Relaxed structures from a DFT study of a neutral Ge atom on Si's site in clean Si(001)-2×1, strained by −1.5% in its plane

They can include metastable forms and reference structures, such as a clean host or a free molecule. Learned potentials proposed many of the starting structures, and made any amorphous part.

A slab (GeH32Si223), relaxed in r2SCAN+rVV10 with the first 64 atoms held:
256
Lattice="15.1441 0 0 0 15.1441 0 0 0 32.5" pbc="T T F"
H 1.122 1.893 6
H 2.664 1.893 6
H 4.908 1.893 6
H 6.45 1.893 6
H 8.694 1.893 6
H 10.236 1.893 6
H 12.48 1.893 6
H 14.022 1.893 6
H 1.122 5.679 6
H 2.664 5.679 6
H 4.908 5.679 6
H 6.45 5.679 6
H 8.694 5.679 6
H 10.236 5.679 6
H 12.48 5.679 6
H 14.022 5.679 6
H 1.122 9.465 6
H 2.664 9.465 6
H 4.908 9.465 6
H 6.45 9.465 6
H 8.694 9.465 6
H 10.236 9.465 6
H 12.48 9.465 6
H 14.022 9.465 6
H 1.122 13.251 6
H 2.664 13.251 6
H 4.908 13.251 6
H 6.45 13.251 6
H 8.694 13.251 6
H 10.236 13.251 6
H 12.48 13.251 6
H 14.022 13.251 6
Si 0 1.893 6.98
Si 3.786 1.893 6.98
Si 7.572 1.893 6.98
Si 11.358 1.893 6.98
Si 0 5.679 6.98
Si 3.786 5.679 6.98
Si 7.572 5.679 6.98
Si 11.358 5.679 6.98
Si 0 9.465 6.98
Si 3.786 9.465 6.98
Si 7.572 9.465 6.98
Si 11.358 9.465 6.98
Si 0 13.251 6.98
Si 3.786 13.251 6.98
Si 7.572 13.251 6.98
Si 11.358 13.251 6.98
Si 0 0 8.354
Si 3.786 0 8.354
Si 7.572 0 8.354
Si 11.358 0 8.354
Si 0 3.786 8.354
Si 3.786 3.786 8.354
Si 7.572 3.786 8.354
Si 11.358 3.786 8.354
Si 0 7.572 8.354
Si 3.786 7.572 8.354
Si 7.572 7.572 8.354
Si 11.358 7.572 8.354
Si 0 11.358 8.354
Si 3.786 11.358 8.354
Si 7.572 11.358 8.354
Si 11.358 11.358 8.354
Si 1.893 0 9.722
Si 5.679 0 9.73
Si 9.465 0 9.722
Si 13.251 0 9.73
Si 1.893 3.786 9.722
Si 5.679 3.786 9.73
Si 9.465 3.786 9.722
Si 13.251 3.786 9.73
Si 1.893 7.572 9.722
Si 5.679 7.572 9.73
Si 9.465 7.572 9.722
Si 13.251 7.572 9.73
Si 1.893 11.358 9.722
Si 5.679 11.358 9.73
Si 9.465 11.358 9.722
Si 13.251 11.358 9.73
Si 1.893 1.893 11.092
Si 5.679 1.893 11.106
Si 9.465 1.893 11.093
Si 13.251 1.893 11.106
Si 1.893 5.679 11.092
Si 5.679 5.679 11.107
Si 9.465 5.679 11.092
Si 13.251 5.679 11.107
Si 1.893 9.465 11.092
Si 5.679 9.465 11.106
Si 9.465 9.465 11.093
Si 13.251 9.465 11.106
Si 1.893 13.251 11.091
Si 5.679 13.251 11.107
Si 9.465 13.251 11.092
Si 13.251 13.251 11.107
Si 0.008 1.893 12.473
Si 3.778 1.894 12.473
Si 7.58 1.893 12.473
Si 11.35 1.894 12.473
Si 0.009 5.679 12.473
Si 3.778 5.679 12.473
Si 7.58 5.679 12.473
Si 11.35 5.679 12.473
Si 0.008 9.464 12.473
Si 3.778 9.465 12.473
Si 7.58 9.465 12.473
Si 11.35 9.466 12.473
Si 0.01 13.251 12.472
Si 3.776 13.251 12.472
Si 7.58 13.251 12.473
Si 11.35 13.251 12.473
Si 0.01 0 13.847
Si 3.767 0 13.846
Si 7.581 0 13.848
Si 11.341 0 13.847
Si 0.018 3.786 13.848
Si 3.777 3.787 13.848
Si 7.59 3.786 13.847
Si 11.349 3.786 13.848
Si 0.01 7.571 13.848
Si 3.768 7.572 13.847
Si 7.581 7.572 13.848
Si 11.341 7.573 13.847
Si 0.019 11.358 13.846
Si 3.776 11.359 13.847
Si 7.59 11.358 13.847
Si 11.35 11.359 13.848
Si 1.888 0.001 15.25
Si 9.46 0 15.248
Si 13.247 0 15.193
Si 1.898 3.786 15.25
Si 5.684 3.786 15.195
Si 9.47 3.786 15.248
Si 13.257 3.787 15.195
Si 1.888 7.572 15.249
Si 5.673 7.572 15.195
Si 9.46 7.572 15.248
Si 13.246 7.572 15.195
Si 1.898 11.357 15.25
Si 5.683 11.358 15.193
Si 9.47 11.358 15.248
Si 13.259 11.36 15.193
Si 5.672 15.142 15.193
Si 1.892 1.894 16.636
Si 5.676 1.891 16.556
Si 9.464 1.893 16.634
Si 13.253 1.892 16.557
Si 1.893 5.679 16.635
Si 5.679 5.679 16.559
Si 9.465 5.679 16.633
Si 13.251 5.679 16.56
Si 1.894 9.464 16.636
Si 5.678 9.466 16.557
Si 9.466 9.465 16.634
Si 13.255 9.467 16.555
Si 1.893 13.251 16.634
Si 5.678 13.25 16.558
Si 9.465 13.251 16.633
Si 13.252 13.252 16.558
Si 3.825 1.892 17.972
Si 7.529 1.89 17.966
Si 11.399 1.89 17.968
Si 15.104 1.896 17.973
Si 3.825 5.678 17.972
Si 7.535 5.679 17.97
Si 11.395 5.679 17.971
Si 15.106 5.68 17.972
Si 3.826 9.462 17.973
Si 7.532 9.468 17.968
Si 11.401 9.468 17.965
Si 15.106 9.466 17.972
Si 7.533 13.25 17.968
Si 3.824 13.251 17.971
Si 11.398 13.252 17.969
Si 15.106 13.252 17.971
Si 3.869 -0.001 19.346
Si 11.441 0 19.346
Si 15.11 0.002 19.345
Si 3.82 3.786 19.347
Si 7.48 3.782 19.339
Si 11.394 3.783 19.341
Si 15.057 3.789 19.349
Si 3.874 7.569 19.349
Si 7.537 7.574 19.341
Si 11.451 7.576 19.34
Si 15.111 7.573 19.347
Si 3.82 11.357 19.345
Si 7.489 11.358 19.345
Si 11.395 11.359 19.342
Si 15.061 11.36 19.346
Si 7.536 15.142 19.342
Si 1.921 0.002 20.602
Si 9.431 3.748 20.58
Si 1.863 3.788 20.602
Si 1.924 7.574 20.603
Si 9.499 7.606 20.58
Si 1.865 11.359 20.602
Si 9.44 11.362 20.598
Si 9.49 15.137 20.599
Si 5.71 -0.001 20.831
Si 13.282 0.002 20.831
Si 5.648 3.786 20.836
Si 13.216 3.79 20.836
Si 5.715 7.569 20.837
Si 13.283 7.572 20.836
Si 5.648 11.356 20.831
Si 13.22 11.36 20.831
Ge 9.465 5.677 21.947
Si 1.892 1.895 21.954
Si 9.462 1.878 21.952
Si 1.893 5.68 21.953
Si 1.894 9.467 21.954
Si 9.468 9.476 21.951
Si 9.465 13.249 21.953
Si 1.893 13.253 21.954
Si 5.679 1.891 22.246
Si 13.25 1.895 22.246
Si 5.681 9.464 22.246
Si 13.252 9.468 22.246
Si 5.68 13.249 22.245
Si 13.251 13.253 22.245
Si 5.68 5.677 22.258
Si 13.25 5.681 22.258
Si 3.683 1.781 23.508
Si 11.251 1.795 23.502
Si 0.101 2.005 23.508
Si 7.673 1.999 23.509
Si 0.105 5.565 23.509
Si 3.68 5.791 23.508
Si 3.686 9.353 23.509
Si 11.256 9.362 23.507
Si 0.103 9.576 23.508
Si 7.68 9.566 23.503
Si 0.101 13.137 23.508
Si 7.674 13.13 23.507
Si 3.684 13.364 23.507
Si 11.256 13.374 23.508
Si 7.651 5.556 23.559
Si 11.28 5.805 23.56
Si 0.994 7.571 24.25
Si 10.367 11.368 24.247
Si 0.99 15.142 24.249
Si 8.563 15.137 24.247
Si 2.791 3.786 24.25
Si 10.374 3.8 24.273
Si 8.557 7.561 24.272
Si 2.796 11.358 24.25
Si 3.202 0 25.005
Si 10.774 0.012 25.002
Si 0.58 3.784 25.009
Si 8.157 3.764 25.026
Si 3.205 7.572 25.006
Si 10.774 7.597 25.025
Si 8.156 11.349 25.004
Si 0.583 11.357 25.006

A slab (GeH32Si223), relaxed in r2SCAN+rVV10 with the first 64 atoms held:
256
Lattice="15.1441 0 0 0 15.1441 0 0 0 32.5" pbc="T T F"
H 1.122 1.893 6
H 2.664 1.893 6
H 4.908 1.893 6
H 6.45 1.893 6
H 8.694 1.893 6
H 10.236 1.893 6
H 12.48 1.893 6
H 14.022 1.893 6
H 1.122 5.679 6
H 2.664 5.679 6
H 4.908 5.679 6
H 6.45 5.679 6
H 8.694 5.679 6
H 10.236 5.679 6
H 12.48 5.679 6
H 14.022 5.679 6
H 1.122 9.465 6
H 2.664 9.465 6
H 4.908 9.465 6
H 6.45 9.465 6
H 8.694 9.465 6
H 10.236 9.465 6
H 12.48 9.465 6
H 14.022 9.465 6
H 1.122 13.251 6
H 2.664 13.251 6
H 4.908 13.251 6
H 6.45 13.251 6
H 8.694 13.251 6
H 10.236 13.251 6
H 12.48 13.251 6
H 14.022 13.251 6
Si 0 1.893 6.98
Si 3.786 1.893 6.98
Si 7.572 1.893 6.98
Si 11.358 1.893 6.98
Si 0 5.679 6.98
Si 3.786 5.679 6.98
Si 7.572 5.679 6.98
Si 11.358 5.679 6.98
Si 0 9.465 6.98
Si 3.786 9.465 6.98
Si 7.572 9.465 6.98
Si 11.358 9.465 6.98
Si 0 13.251 6.98
Si 3.786 13.251 6.98
Si 7.572 13.251 6.98
Si 11.358 13.251 6.98
Si 0 0 8.354
Si 3.786 0 8.354
Si 7.572 0 8.354
Si 11.358 0 8.354
Si 0 3.786 8.354
Si 3.786 3.786 8.354
Si 7.572 3.786 8.354
Si 11.358 3.786 8.354
Si 0 7.572 8.354
Si 3.786 7.572 8.354
Si 7.572 7.572 8.354
Si 11.358 7.572 8.354
Si 0 11.358 8.354
Si 3.786 11.358 8.354
Si 7.572 11.358 8.354
Si 11.358 11.358 8.354
Si 1.893 0 9.722
Si 5.679 0 9.73
Si 9.465 0 9.722
Si 13.251 0 9.73
Si 1.893 3.786 9.722
Si 5.679 3.786 9.73
Si 9.465 3.786 9.722
Si 13.251 3.786 9.73
Si 1.893 7.572 9.722
Si 5.679 7.572 9.73
Si 9.465 7.572 9.722
Si 13.251 7.572 9.73
Si 1.893 11.358 9.722
Si 5.679 11.358 9.73
Si 9.465 11.358 9.722
Si 13.251 11.358 9.73
Si 1.893 1.893 11.092
Si 5.679 1.893 11.107
Si 9.465 1.893 11.092
Si 13.251 1.893 11.107
Si 1.893 5.679 11.092
Si 5.679 5.679 11.106
Si 9.465 5.679 11.093
Si 13.251 5.679 11.106
Si 1.893 9.465 11.092
Si 5.679 9.465 11.106
Si 9.465 9.465 11.092
Si 13.251 9.465 11.107
Si 1.893 13.251 11.091
Si 5.679 13.251 11.106
Si 9.465 13.251 11.092
Si 13.251 13.251 11.106
Si 0.009 1.893 12.473
Si 3.778 1.894 12.473
Si 7.58 1.893 12.473
Si 11.35 1.893 12.473
Si 0.008 5.679 12.473
Si 3.778 5.679 12.473
Si 7.58 5.679 12.473
Si 11.35 5.679 12.473
Si 0.009 9.465 12.473
Si 3.778 9.465 12.473
Si 7.58 9.465 12.473
Si 11.35 9.465 12.473
Si 0.009 13.25 12.472
Si 3.777 13.252 12.472
Si 7.58 13.251 12.473
Si 11.35 13.251 12.473
Si 0.019 -0.001 13.846
Si 3.776 0 13.847
Si 7.59 0 13.847
Si 11.35 0 13.848
Si 0.01 3.786 13.848
Si 3.768 3.787 13.848
Si 7.581 3.786 13.848
Si 11.341 3.786 13.847
Si 0.018 7.571 13.848
Si 3.777 7.572 13.848
Si 7.59 7.572 13.847
Si 11.349 7.572 13.848
Si 0.01 11.358 13.847
Si 3.767 11.359 13.846
Si 7.581 11.358 13.848
Si 11.341 11.358 13.847
Si 1.898 0.001 15.25
Si 5.683 0 15.193
Si 9.47 0 15.248
Si 1.888 3.786 15.25
Si 5.673 3.787 15.195
Si 9.46 3.786 15.248
Si 13.246 3.786 15.195
Si 1.898 7.572 15.25
Si 5.684 7.572 15.195
Si 9.47 7.572 15.248
Si 13.257 7.572 15.195
Si 1.888 11.357 15.25
Si 5.672 11.36 15.193
Si 9.46 11.358 15.248
Si 13.247 11.358 15.193
Si 13.259 15.142 15.193
Si 1.894 1.894 16.636
Si 5.678 1.892 16.557
Si 9.466 1.893 16.634
Si 13.255 1.891 16.555
Si 1.893 5.679 16.635
Si 5.679 5.679 16.56
Si 9.465 5.679 16.633
Si 13.251 5.679 16.56
Si 1.892 9.464 16.636
Si 5.676 9.467 16.555
Si 9.464 9.465 16.634
Si 13.253 9.466 16.557
Si 1.893 13.251 16.634
Si 5.678 13.252 16.558
Si 9.465 13.251 16.633
Si 13.252 13.25 16.558
Si 3.826 1.895 17.973
Si 7.532 1.891 17.967
Si 11.401 1.889 17.966
Si 15.106 1.893 17.973
Si 3.825 5.679 17.972
Si 7.535 5.68 17.97
Si 11.396 5.678 17.97
Si 15.106 5.679 17.972
Si 3.825 9.465 17.972
Si 7.529 9.469 17.966
Si 11.398 9.467 17.968
Si 15.104 9.463 17.973
Si 11.398 13.249 17.968
Si 3.824 13.252 17.971
Si 7.533 13.253 17.968
Si 15.106 13.251 17.971
Si 3.82 0.001 19.345
Si 7.489 0 19.345
Si 15.061 -0.001 19.346
Si 3.874 3.789 19.349
Si 7.537 3.784 19.341
Si 11.451 3.781 19.339
Si 15.111 3.787 19.347
Si 3.82 7.572 19.347
Si 7.48 7.577 19.34
Si 11.394 7.574 19.341
Si 15.057 7.57 19.349
Si 3.869 11.359 19.346
Si 7.536 11.36 19.342
Si 11.441 11.358 19.346
Si 15.11 11.357 19.345
Si 11.395 15.142 19.342
Si 1.865 0.002 20.602
Si 9.499 3.75 20.58
Si 1.923 3.788 20.602
Si 1.863 7.573 20.603
Si 9.431 7.608 20.58
Si 1.921 11.359 20.602
Si 9.491 11.364 20.599
Si 9.44 15.137 20.598
Si 5.649 0.002 20.831
Si 5.715 3.79 20.836
Si 13.283 3.786 20.836
Si 5.648 7.572 20.836
Si 13.215 7.568 20.837
Si 5.71 11.36 20.83
Si 13.282 11.356 20.831
Si 13.22 15.142 20.831
Ge 9.465 5.678 21.948
Si 1.894 1.895 21.954
Si 9.468 1.88 21.951
Si 1.894 5.681 21.954
Si 1.892 9.467 21.954
Si 9.462 9.477 21.952
Si 1.893 13.252 21.954
Si 9.465 13.251 21.954
Si 5.681 1.895 22.246
Si 13.252 1.89 22.246
Si 5.679 9.468 22.245
Si 13.25 9.463 22.246
Si 13.251 13.249 22.245
Si 5.68 13.253 22.245
Si 5.68 5.681 22.258
Si 13.25 5.677 22.257
Si 0.103 1.78 23.508
Si 7.68 1.794 23.501
Si 3.685 2.006 23.507
Si 11.257 1.999 23.507
Si 3.681 5.566 23.51
Si 0.106 5.79 23.509
Si 0.101 9.351 23.508
Si 7.674 9.36 23.508
Si 3.683 9.577 23.507
Si 11.251 9.565 23.502
Si 3.685 13.137 23.508
Si 11.256 13.129 23.508
Si 0.102 13.362 23.507
Si 7.674 13.373 23.508
Si 11.28 5.555 23.56
Si 7.65 5.803 23.561
Si 2.797 -0.001 24.249
Si 0.991 11.357 24.25
Si 8.561 11.366 24.248
Si 10.366 15.136 24.245
Si 0.992 3.784 24.252
Si 8.558 3.799 24.271
Si 2.794 7.572 24.251
Si 10.373 7.56 24.273
Si 0.584 -0.001 25.005
Si 8.155 0.011 25.003
Si 3.205 3.785 25.008
Si 10.775 3.763 25.025
Si 0.583 7.572 25.007
Si 8.156 7.596 25.025
Si 10.774 11.348 25.004
Si 3.204 11.357 25.006

A slab (GeH32Si223), relaxed in r2SCAN+rVV10 with the first 64 atoms held:
256
Lattice="15.1441 0 0 0 15.1441 0 0 0 32.5" pbc="T T F"
H 1.122 1.893 6
H 2.664 1.893 6
H 4.908 1.893 6
H 6.45 1.893 6
H 8.694 1.893 6
H 10.236 1.893 6
H 12.48 1.893 6
H 14.022 1.893 6
H 1.122 5.679 6
H 2.664 5.679 6
H 4.908 5.679 6
H 6.45 5.679 6
H 8.694 5.679 6
H 10.236 5.679 6
H 12.48 5.679 6
H 14.022 5.679 6
H 1.122 9.465 6
H 2.664 9.465 6
H 4.908 9.465 6
H 6.45 9.465 6
H 8.694 9.465 6
H 10.236 9.465 6
H 12.48 9.465 6
H 14.022 9.465 6
H 1.122 13.251 6
H 2.664 13.251 6
H 4.908 13.251 6
H 6.45 13.251 6
H 8.694 13.251 6
H 10.236 13.251 6
H 12.48 13.251 6
H 14.022 13.251 6
Si 0 1.893 6.98
Si 3.786 1.893 6.98
Si 7.572 1.893 6.98
Si 11.358 1.893 6.98
Si 0 5.679 6.98
Si 3.786 5.679 6.98
Si 7.572 5.679 6.98
Si 11.358 5.679 6.98
Si 0 9.465 6.98
Si 3.786 9.465 6.98
Si 7.572 9.465 6.98
Si 11.358 9.465 6.98
Si 0 13.251 6.98
Si 3.786 13.251 6.98
Si 7.572 13.251 6.98
Si 11.358 13.251 6.98
Si 0 0 8.354
Si 3.786 0 8.354
Si 7.572 0 8.354
Si 11.358 0 8.354
Si 0 3.786 8.354
Si 3.786 3.786 8.354
Si 7.572 3.786 8.354
Si 11.358 3.786 8.354
Si 0 7.572 8.354
Si 3.786 7.572 8.354
Si 7.572 7.572 8.354
Si 11.358 7.572 8.354
Si 0 11.358 8.354
Si 3.786 11.358 8.354
Si 7.572 11.358 8.354
Si 11.358 11.358 8.354
Si 1.893 0 9.722
Si 5.679 0 9.73
Si 9.465 0 9.722
Si 13.251 0 9.729
Si 1.893 3.786 9.722
Si 5.679 3.786 9.73
Si 9.465 3.786 9.722
Si 13.251 3.786 9.73
Si 1.893 7.572 9.722
Si 5.679 7.572 9.73
Si 9.465 7.572 9.722
Si 13.251 7.572 9.73
Si 1.893 11.358 9.722
Si 5.679 11.358 9.73
Si 9.465 11.358 9.722
Si 13.251 11.358 9.73
Si 1.893 1.893 11.093
Si 5.679 1.893 11.106
Si 9.465 1.893 11.093
Si 13.251 1.892 11.105
Si 1.893 5.679 11.092
Si 5.679 5.679 11.106
Si 9.465 5.679 11.093
Si 13.251 5.679 11.106
Si 1.893 9.465 11.093
Si 5.679 9.465 11.106
Si 9.465 9.465 11.093
Si 13.251 9.465 11.106
Si 1.893 13.251 11.093
Si 5.679 13.251 11.106
Si 9.465 13.251 11.093
Si 13.251 13.252 11.106
Si 0.008 1.892 12.473
Si 3.778 1.893 12.473
Si 7.58 1.892 12.473
Si 11.351 1.892 12.473
Si 0.008 5.679 12.473
Si 3.778 5.679 12.473
Si 7.58 5.679 12.473
Si 11.35 5.679 12.473
Si 0.008 9.465 12.473
Si 3.778 9.466 12.473
Si 7.58 9.465 12.473
Si 11.35 9.466 12.473
Si 0.008 13.252 12.473
Si 3.778 13.252 12.473
Si 7.58 13.251 12.474
Si 11.35 13.252 12.473
Si 0.009 0 13.849
Si 3.769 0 13.848
Si 7.581 0 13.849
Si 11.34 0 13.848
Si 0.017 3.785 13.846
Si 3.777 3.786 13.848
Si 7.59 3.785 13.847
Si 11.351 3.785 13.846
Si 0.009 7.572 13.848
Si 3.768 7.572 13.847
Si 7.581 7.572 13.848
Si 11.341 7.572 13.847
Si 0.016 11.359 13.846
Si 3.777 11.359 13.848
Si 7.589 11.358 13.847
Si 11.35 11.36 13.846
Si 1.889 0 15.25
Si 5.674 0 15.197
Si 9.46 0 15.25
Si 13.246 0 15.196
Si 1.897 3.784 15.246
Si 5.685 3.786 15.196
Si 9.472 3.784 15.246
Si 13.257 3.786 15.195
Si 1.888 7.572 15.248
Si 5.674 7.572 15.195
Si 9.461 7.572 15.248
Si 13.246 7.572 15.196
Si 1.897 11.36 15.246
Si 5.684 11.358 15.196
Si 9.472 11.36 15.246
Si 13.257 11.358 15.195
Si 1.894 1.893 16.634
Si 5.679 1.893 16.561
Si 9.464 1.893 16.634
Si 13.251 1.893 16.56
Si 1.891 5.676 16.63
Si 5.679 5.679 16.559
Si 9.468 5.676 16.63
Si 13.251 5.679 16.559
Si 1.891 9.468 16.63
Si 5.679 9.465 16.559
Si 9.468 9.468 16.63
Si 13.251 9.465 16.56
Si 1.894 13.251 16.634
Si 5.679 13.251 16.56
Si 9.464 13.251 16.634
Si 13.251 13.251 16.56
Si 3.825 1.893 17.973
Si 7.534 1.894 17.973
Si 11.396 1.892 17.971
Si 15.107 1.894 17.971
Si 3.821 5.675 17.966
Si 7.538 5.675 17.966
Si 11.396 5.679 17.971
Si 15.106 5.679 17.971
Si 3.821 9.468 17.966
Si 7.538 9.47 17.966
Si 11.396 9.464 17.971
Si 15.106 9.466 17.971
Si 3.825 13.251 17.973
Si 7.533 13.25 17.973
Si 11.396 13.251 17.971
Si 15.106 13.251 17.971
Si 3.87 0 19.348
Si 7.538 0 19.346
Si 11.441 -0.001 19.346
Si 15.112 0 19.344
Si 3.82 3.787 19.347
Si 7.488 3.787 19.349
Si 11.391 3.786 19.345
Si 15.061 3.787 19.346
Si 3.846 7.572 19.329
Si 7.565 7.572 19.325
Si 11.445 7.572 19.347
Si 15.109 7.573 19.345
Si 3.819 11.358 19.347
Si 7.488 11.358 19.349
Si 11.391 11.357 19.345
Si 15.061 11.358 19.346
Si 1.922 0.001 20.603
Si 9.493 -0.001 20.604
Si 1.864 3.788 20.603
Si 9.437 3.785 20.604
Si 1.916 7.573 20.605
Si 9.5 7.571 20.606
Si 1.864 11.359 20.604
Si 9.437 11.357 20.603
Si 5.711 0 20.835
Si 13.283 0 20.828
Si 5.647 3.78 20.835
Si 13.219 3.786 20.83
Ge 5.714 7.572 20.839
Si 13.284 7.572 20.831
Si 5.647 11.364 20.835
Si 13.219 11.358 20.83
Si 1.893 1.895 21.954
Si 9.465 1.891 21.955
Si 1.895 5.679 21.957
Si 9.463 5.676 21.957
Si 1.895 9.467 21.956
Si 9.463 9.465 21.957
Si 9.465 13.249 21.955
Si 1.892 13.252 21.955
Si 5.679 1.891 22.25
Si 13.251 1.892 22.242
Si 13.252 5.679 22.245
Si 13.252 9.465 22.245
Si 13.251 13.252 22.242
Si 5.679 5.65 22.274
Si 5.679 9.494 22.273
Si 5.679 13.254 22.25
Si 3.681 1.782 23.511
Si 11.258 1.781 23.506
Si 0.1 2.003 23.506
Si 7.676 2.006 23.513
Si 0.102 5.564 23.509
Si 7.68 5.559 23.522
Si 3.68 5.786 23.52
Si 11.258 5.793 23.509
Si 3.68 9.36 23.52
Si 11.257 9.355 23.508
Si 0.102 9.577 23.509
Si 7.68 9.586 23.522
Si 0.099 13.138 23.508
Si 7.676 13.138 23.511
Si 3.681 13.364 23.511
Si 11.258 13.367 23.506
Si 8.566 0 24.249
Si 0.989 15.142 24.249
Si 2.784 3.783 24.26
Si 10.374 3.786 24.254
Si 0.989 7.57 24.253
Si 8.561 7.572 24.256
Si 2.785 11.363 24.26
Si 10.372 11.363 24.252
Si 3.2 0.001 25.008
Si 10.778 0.002 25.005
Si 0.571 3.782 25.01
Si 8.165 3.78 25.018
Si 3.2 7.572 25.01
Si 10.775 7.574 25.004
Si 0.571 11.359 25.01
Si 8.164 11.365 25.017
